Relaxed structures from a DFT study of amorphous Mo65Al35; melt-quenched

They can include metastable forms, forms that only their symmetry keeps from distorting, and reference structures, such as a clean host or a free molecule. Many lattices were held, and may come from another functional. Learned potentials proposed many of the starting structures, and made any amorphous part.

A cell of the glass (49 Al and 91 Mo atoms), relaxed in PBEsol with its volume free:
140
Lattice="12.9052 0 0 0 12.9052 0 0 0 12.9052" pbc="T T T"
Mo 5.764 7.548 0.051
Al 11.119 10.915 0.088
Al 7.096 9.795 0.224
Mo 0.32 4.322 0.306
Mo 4.236 5.564 0.291
Al 2.756 10.706 0.283
Al 11.285 0.466 0.444
Al 0.641 1.688 0.445
Al 10.458 5.612 0.389
Al 8.453 7.517 0.383
Mo 5.55 11.919 0.46
Al 5.748 3.567 0.686
Mo 0.195 7.072 0.667
Mo 2.868 3.268 0.848
Al 8.392 3.875 0.76
Mo 2.916 0.369 0.906
Mo 7.336 1.2 1.017
Mo 11.097 3.125 1.165
Mo 4.803 9.634 1.461
Mo 0.593 11.912 1.611
Mo 9.288 9.819 1.732
Mo 6.74 5.864 1.833
Al 2.054 5.719 2.074
Mo 12.131 9.397 2.069
Mo 2.05 8.941 2.163
Al 4.278 7.342 2.304
Mo 10.526 7.456 2.337
Al 4.929 1.315 2.441
Al 9.21 12.609 2.351
Mo 12.152 5.34 2.506
Mo 6.998 8.506 2.61
Mo 6.599 11.505 2.691
Mo 3.504 11.573 2.681
Al 9.342 2.232 2.793
Mo 0.568 3.141 2.808
Mo 11.928 1.174 2.875
Mo 6.985 3.246 2.938
Mo 4.654 4.84 2.907
Mo 9.377 4.935 3.071
Mo 1.915 0.862 3.273
Al 11.278 11.478 3.321
Mo 0.354 7.53 3.581
Al 2.873 3.347 3.793
Al 0.907 10.597 3.84
Mo 7.334 0.729 3.985
Mo 8.798 10.634 4.049
Mo 4.262 9.519 4.083
Mo 7.347 5.44 4.282
Mo 11.13 3.586 4.358
Mo 2.856 6.947 4.454
Al 8.813 7.708 4.481
Al 11.097 6.278 4.715
Al 5.376 6.909 4.741
Mo 10.179 0.732 4.792
Mo 5.355 2.902 4.825
Al 0.871 5.023 4.797
Mo 11.211 9.075 4.766
Mo 4.837 12.759 4.772
Al 12.838 12.836 5.05
Mo 6.591 9.246 5.198
Mo 8.291 2.769 5.303
Mo 1.757 8.855 5.538
Mo 2.509 11.944 5.511
Mo 0.092 2.424 5.576
Al 3.026 1.824 5.812
Mo 7.569 11.787 5.894
Mo 3.785 4.839 5.997
Al 10.518 11.431 6.045
Mo 9.2 4.903 6.226
Al 12.611 7.473 6.398
Al 8.977 9.455 6.429
Al 4.212 8.446 6.544
Mo 0.294 10.709 6.516
Mo 5.147 11.079 6.505
Mo 6.285 1.44 6.658
Al 6.593 4.513 6.665
Al 10.539 2.607 6.812
Mo 12.041 4.871 6.84
Mo 7.13 7.445 6.862
Mo 10.011 7.112 6.963
Al 2.184 6.611 7.092
Al 8.965 0.638 7.229
Mo 1.732 3.859 7.191
Mo 1.209 0.534 7.396
Al 4.017 0.258 7.595
Mo 11.651 0.245 7.667
Mo 11.272 9.542 7.712
Mo 2.67 10.593 7.8
Mo 4.693 3.116 7.881
Mo 5.071 6.256 7.982
Al 7.056 10.011 8.014
Mo 7.96 2.882 8.387
Al 12.57 2.791 8.461
Mo 0.776 8.677 8.467
Mo 6.797 12.656 8.456
Al 10.385 4.481 8.799
Al 8.185 5.935 8.824
Mo 9.535 11.283 8.931
Al 0.679 5.593 9.035
Mo 11.51 7.116 8.971
Mo 9.063 8.585 9.015
Mo 5.003 8.705 8.982
Al 2.552 2.209 9.056
Mo 3.212 4.937 9.112
Mo 0.093 11.417 9.078
Mo 4.781 11.194 9.279
Mo 10.068 1.642 9.498
Mo 6.17 4.426 9.533
Al 2.381 12.537 9.546
Mo 2.803 7.676 9.557
Mo 5.215 1.381 9.797
Mo 0.208 1.009 10.191
Al 11.542 9.669 10.388
Mo 2.138 10.063 10.543
Mo 7.019 10.71 10.584
Mo 7.843 0.143 10.692
Al 4.767 6.473 10.726
Mo 7.087 8.009 10.704
Mo 10.754 12.531 10.806
Mo 1.26 3.602 10.881
Mo 9.681 6.888 10.919
Al 0.524 7.745 10.952
Mo 4.323 3.664 11.181
Mo 9.265 4.288 11.161
Al 12.026 5.538 11.175
Al 7.09 2.681 11.266
Al 11.615 2.842 11.38
Mo 9.16 9.827 11.506
Al 3.901 12.21 11.458
Al 2.612 1.562 11.56
Al 4.694 9.574 11.552
Mo 2.166 5.742 11.707
Mo 7.063 5.464 11.816
Mo 0.863 12.191 11.887
Al 9.391 1.739 12.217
Mo 5.086 1.374 12.51
Mo 10.994 8.241 12.649
Mo 2.817 8.004 12.715
Mo 0.494 9.65 12.702
Mo 8.488 11.993 12.871

A cell of the glass (49 Al and 91 Mo atoms), relaxed in PBEsol with its volume free:
140
Lattice="12.9165 0 0 0 12.9165 0 0 0 12.9165" pbc="T T T"
Mo 10.779 9.959 0.004
Al 4.012 11.777 0.153
Mo 10.647 5.41 0.338
Mo 8.102 9.649 0.342
Al 1.947 7.135 0.609
Al 6.426 7.525 0.67
Mo 7.701 5.238 0.87
Mo 4.395 5.654 0.856
Al 8.82 12.304 0.949
Al 9.287 7.513 1.046
Mo 2.24 9.846 0.957
Mo 11.354 12.204 0.956
Mo 12.112 3.519 1.088
Mo 12.12 7.851 1.126
Mo 5.462 9.87 1.133
Mo 6.196 0.075 1.316
Mo 1.836 4.592 1.323
Mo 1.559 12.292 1.325
Al 3.717 1.099 1.417
Mo 5.975 2.888 1.455
Al 9.408 3.32 1.483
Al 1.189 2.021 2.189
Mo 4.186 8.109 2.291
Al 12.524 10.286 2.252
Al 10.974 1.407 2.509
Mo 12.872 5.917 2.501
Mo 7.369 11.044 2.514
Mo 9.876 9.546 2.564
Al 8.032 1.327 2.725
Al 3.712 3.513 2.781
Mo 5.844 5.847 2.811
Al 4.441 11.709 2.76
Al 1.41 8.298 2.938
Mo 7.302 8.205 3.098
Mo 9.851 6.145 3.169
Mo 7.525 3.916 3.266
Mo 3.026 6.126 3.299
Mo 12.889 12.675 3.362
Al 1.986 10.923 3.546
Mo 9.88 12.057 3.483
Al 11.296 3.803 3.593
Mo 5.237 1.463 3.68
Al 11.837 8.029 3.846
Mo 2.74 0.593 3.906
Mo 1.11 4.138 3.955
Mo 5.728 9.857 4.301
Al 8.417 10.133 4.748
Mo 7.122 12.601 4.663
Mo 3.137 9.038 4.841
Al 7.465 6.075 4.868
Al 5.312 4.401 4.983
Mo 1.041 6.629 4.97
Mo 4.995 7.255 4.981
Mo 9.524 7.767 5.018
Mo 11.188 10.307 4.96
Al 9.402 1.499 5.09
Mo 7.061 2.483 5.229
Al 0.742 1.708 5.282
Al 3.124 2.773 5.341
Mo 11.602 5.739 5.3
Mo 4.18 11.626 5.297
Mo 11.577 0.141 5.446
Mo 9.376 4.348 5.484
Mo 0.852 11.79 5.748
Mo 0.66 9.07 5.834
Al 3.123 5.331 5.998
Mo 11.423 2.9 6.213
Mo 7.195 8.343 6.188
Al 9.366 11.953 6.233
Al 5.444 0.859 6.421
Al 2.822 0.479 6.673
Mo 0.666 4.146 6.653
Mo 6.909 11.259 6.769
Mo 11.452 8.046 7.037
Al 4.98 9.289 7.019
Al 2.569 10.482 7.136
Mo 8.81 6.244 7.21
Al 7.133 4.091 7.274
Mo 5.512 6.243 7.325
Al 2.968 7.756 7.261
Mo 4.654 3.29 7.425
Mo 9.264 9.427 7.388
Mo 0.721 6.598 7.548
Al 11.666 10.94 7.54
Mo 7.923 1.004 7.572
Mo 0.298 0.42 7.779
Mo 10.479 0.831 7.769
Al 11.351 5.261 7.857
Mo 1.985 2.613 7.973
Mo 4.714 11.799 7.963
Al 9.424 3.46 8.25
Mo 2.855 5.284 8.592
Mo 0.817 9.135 8.596
Mo 11.903 2.773 8.854
Al 7.223 7.706 8.938
Mo 9.263 11.597 8.863
Mo 4.54 1.169 9.085
Mo 6.599 10.28 9.132
Mo 9.883 7.395 9.213
Mo 2.557 12.572 9.202
Mo 5.3 4.67 9.393
Mo 3.584 9.597 9.366
Mo 4.605 7.35 9.473
Al 6.859 2.503 9.73
Mo 7.794 5.179 9.664
Mo 12.312 7.154 9.671
Al 0.363 11.43 9.692
Mo 0.656 4.565 9.762
Mo 6.979 12.749 9.753
Al 9.276 1.344 10.079
Mo 1.956 7.339 10.109
Mo 11.226 9.9 10.101
Mo 0.82 1.579 10.201
Al 3.211 3.105 10.276
Mo 10.631 5.16 10.386
Mo 11.532 0.231 10.52
Al 8.725 9.386 10.645
Al 4.66 11.667 10.601
Mo 6.145 8.937 11.269
Mo 3.098 5.5 11.436
Mo 2.394 10.358 11.389
Mo 11.65 3.125 11.477
Al 5.73 6.255 11.493
Al 9.405 11.838 11.453
Mo 2.686 0.647 11.635
Mo 8.286 6.712 11.574
Al 10.781 7.614 11.718
Mo 0.368 8.74 11.697
Mo 5.193 1.192 11.842
Al 8.928 3.75 11.76
Al 1.272 3.358 12.097
Mo 6.321 3.818 12.078
Mo 0.085 5.791 12.141
Mo 3.979 8.182 12.228
Al 0.109 11.354 12.191
Mo 6.755 11.474 12.174
Mo 7.669 1.361 12.309
Mo 10.228 1.325 12.658
Al 0.065 1.082 12.769
Al 3.757 3.258 12.858

A cell of the glass (49 Al and 91 Mo atoms), relaxed in PBEsol with its volume free:
140
Lattice="12.9306 0 0 0 12.9306 0 0 0 12.9306" pbc="T T T"
Al 9.115 7.753 0.282
Al 4.382 7.44 0.424
Al 6.621 3.513 0.481
Mo 10.923 5.883 0.512
Mo 9.322 12.781 0.535
Mo 12.084 0.249 0.807
Mo 2.06 8.77 0.797
Al 1.914 0.641 0.901
Mo 0.013 4.394 0.909
Mo 4.502 4.845 0.853
Al 0.365 10.831 0.912
Mo 10.649 2.514 1.043
Mo 11.642 8.775 1.017
Al 4.681 10.046 1.004
Mo 7.073 11.58 1.11
Al 4.391 12.659 1.112
Mo 6.752 6.252 1.369
Mo 2.302 3.213 1.63
Mo 2.356 6.135 1.809
Mo 7.9 1.636 2.003
Mo 4.637 2.272 1.964
Mo 8.7 4.426 2.037
Al 8.847 9.668 1.985
Al 11.027 11.097 2.224
Mo 2.639 11.154 2.379
Al 0.028 2.125 2.541
Mo 12.673 6.919 2.517
Mo 6.316 8.566 2.545
Al 11.1 4.444 2.849
Mo 9.635 6.792 2.808
Mo 3.472 8.557 2.87
Mo 10.768 0.683 3.011
Al 5.984 0.209 3.131
Al 6.272 3.993 3.082
Al 0.425 12.342 3.093
Al 4.78 6.302 3.15
Mo 0.792 9.401 3.159
Mo 8.553 12.238 3.273
Mo 3.129 0.742 3.424
Al 0.781 4.67 3.42
Mo 4.776 10.721 3.607
Al 11.094 8.757 3.683
Mo 9.223 2.541 3.87
Mo 3.374 4.196 3.85
Mo 7.347 6.304 4.042
Mo 2.353 6.718 4.371
Mo 8.06 8.783 4.492
Al 4.918 2.303 4.706
Al 1.481 2.621 4.727
Al 11.705 5.866 4.803
Mo 11.666 2.853 5.044
Mo 9.322 4.941 5.033
Mo 5.26 8.246 5.039
Al 9.967 10.644 4.992
Mo 12.696 10.684 5.239
Mo 2.276 11.761 5.207
Mo 12.809 0.559 5.309
Al 2.564 9.161 5.272
Al 7.043 11.061 5.278
Al 9.917 0.281 5.445
Mo 0.055 8.001 5.438
Al 4.82 12.706 5.412
Mo 7.305 1.069 5.494
Mo 9.707 7.49 5.745
Al 6.872 3.894 5.947
Mo 0.994 4.982 6.041
Al 4.416 5.645 5.961
Mo 2.788 1.182 6.32
Mo 6.937 6.609 6.417
Mo 4.476 10.42 6.529
Mo 9.135 2.632 6.567
Mo 3.029 3.524 7.044
Al 5.249 1.707 7.179
Mo 1.696 7.4 7.223
Al 11.396 9.126 7.319
Mo 1.184 10.098 7.345
Mo 11.305 11.673 7.26
Mo 0.683 2.466 7.404
Al 11.274 4.003 7.402
Mo 11.651 6.556 7.354
Mo 6.726 9.18 7.424
Mo 8.964 10.389 7.407
Mo 11.268 1.362 7.453
Mo 4.341 8.1 7.52
Mo 6.469 12.183 7.473
Mo 0.857 12.577 7.555
Mo 8.729 5.077 7.714
Mo 8.77 0.185 7.935
Mo 3.645 12.452 7.988
Mo 8.914 7.742 8.17
Mo 5.577 4.242 8.338
Mo 7.365 2.272 8.463
Mo 0.578 5.165 8.522
Al 3.274 5.693 8.493
Al 6.577 6.52 8.971
Mo 12.781 7.807 9.302
Al 2.39 8.932 9.32
Mo 4.811 10.475 9.29
Al 4.122 2.182 9.384
Mo 9.811 2.511 9.373
Mo 12.325 0.324 9.545
Mo 12.546 10.479 9.511
Mo 10.684 5.543 9.603
Mo 7.669 10.958 9.584
Mo 5.922 0.196 9.719
Al 1.778 1.186 9.702
Mo 12.373 2.95 9.717
Al 10.107 9.349 9.799
Al 10.158 11.868 9.795
Al 2.081 11.409 9.854
Mo 2.131 3.776 10.033
Al 8.066 4.412 10.149
Al 4.419 7.323 10.243
Mo 6.606 8.824 10.188
Mo 1.89 6.779 10.615
Mo 8.691 7.114 10.622
Mo 4.444 4.709 10.701
Al 6.252 2.641 10.898
Mo 8.191 0.266 10.977
Mo 3.718 0.117 11.183
Mo 12.831 5.194 11.156
Al 11.278 7.752 11.5
Mo 3.747 9.394 11.492
Al 10.918 1.132 11.562
Mo 0.689 9.445 11.556
Mo 10.786 3.876 11.704
Al 5.877 11.256 11.693
Mo 0.525 12.493 11.686
Al 6.287 6.305 11.753
Mo 8.729 10.267 12
Mo 0.665 2.416 12.129
Mo 11.221 11.028 12.133
Mo 8.689 2.486 12.211
Al 3.757 2.544 12.294
Al 2.271 4.813 12.407
Al 8.578 5.184 12.519
Mo 2.662 11.233 12.569
Mo 6.404 0.796 12.88
Al 0.459 6.957 12.913
Mo 6.72 8.847 12.858
